Relaxed structures from a DFT study of F on O's site in free-standing monolayer SnO

They can include metastable forms and reference structures, such as a clean host or a free molecule. Learned potentials proposed many of the starting structures, and made any amorphous part.

A slab (FO49Sn50, charge -2, net moment 1 μB), relaxed in rev-vdW-DF2:
100
Lattice="19.0771 0 0 0 19.0771 0 0 0 18" pbc="T T F"
F 0.072 2.26 7.413
Sn 2.268 2.013 7.595
Sn 16.938 2.033 7.598
Sn 17.132 5.683 7.648
Sn 2.037 5.667 7.701
Sn 17.203 9.298 7.83
Sn 13.314 9.598 7.823
Sn 5.901 5.723 7.895
Sn 13.095 5.672 7.9
Sn 1.949 9.365 7.891
Sn 9.537 9.769 7.909
Sn 1.8 13.278 7.896
Sn 17.251 13.295 7.863
Sn 13.622 13.434 7.919
Sn 1.777 17.403 7.9
Sn 17.339 17.469 7.911
Sn 5.932 1.723 7.969
Sn 9.505 5.725 7.996
Sn 5.709 9.633 7.966
Sn 5.509 13.411 7.986
Sn 9.548 13.507 7.97
Sn 9.571 16.999 8.022
Sn 13.544 17.239 8.023
Sn 9.531 1.701 8.131
Sn 13.142 1.798 8.057
Sn 5.546 17.175 8.054
O 0.05 5.944 8.402
O 6.317 3.728 8.595
O 16.95 3.839 8.748
O 17.246 15.334 8.837
O 2.027 3.767 8.854
O 14.965 5.724 8.948
O 13.128 7.703 8.942
O 15.217 9.426 8.936
O 17.228 11.219 8.939
O 1.799 15.261 8.904
O 1.779 0.424 8.963
O 15.072 1.902 9.025
O 2.142 7.425 9.035
O 9.557 7.824 8.968
O 0.041 9.26 9.014
O 1.814 11.307 9.027
O 13.493 11.506 9.034
O 7.482 13.487 9.018
O 11.664 13.494 8.959
O 17.403 0.486 9.07
O 4.095 1.955 9.109
O 9.505 3.724 9.133
O 13.104 3.753 9.095
O 17.038 7.434 9.066
O 5.84 7.787 9.128
O 3.806 9.531 9.116
O 7.687 9.776 9.107
O 11.424 9.786 9.063
O 19.023 13.26 9.132
O 13.713 15.335 9.138
O 7.571 16.981 9.06
O 11.573 16.981 9.075
O 0.023 17.277 9.115
O 4.152 5.59 9.165
O 5.63 11.527 9.185
O 9.565 11.733 9.186
O 3.61 13.305 9.175
O 15.499 13.299 9.19
O 5.428 15.306 9.216
O 3.508 17.321 9.207
O 15.556 17.423 9.181
O 11.288 5.754 9.279
O 7.723 5.855 9.258
O 9.578 18.768 9.254
O 13.339 18.983 9.33
O 7.703 1.61 9.359
O 11.324 1.727 9.417
O 9.572 15.187 9.383
O 5.69 18.858 9.404
Sn 15.266 3.862 10.101
Sn 0.038 7.265 10.083
Sn 15.135 7.543 10.138
Sn 11.378 7.782 10.23
Sn 19.043 11.23 10.195
Sn 15.381 11.307 10.189
Sn 11.567 11.618 10.225
Sn 15.571 15.339 10.249
Sn 19.056 15.351 10.163
Sn 3.676 0.15 10.332
Sn 15.454 0.197 10.321
Sn 7.605 3.775 10.264
Sn 3.928 7.518 10.268
Sn 7.703 7.798 10.281
Sn 3.677 11.39 10.299
Sn 7.588 11.617 10.288
Sn 7.504 15.23 10.337
Sn 11.643 15.218 10.309
Sn 3.515 15.309 10.288
Sn 0.092 0.578 10.436
Sn 3.759 3.785 10.386
Sn 11.348 3.791 10.397
Sn 7.625 18.809 10.445
Sn 11.46 18.849 10.447
Sn 0.607 3.616 10.587
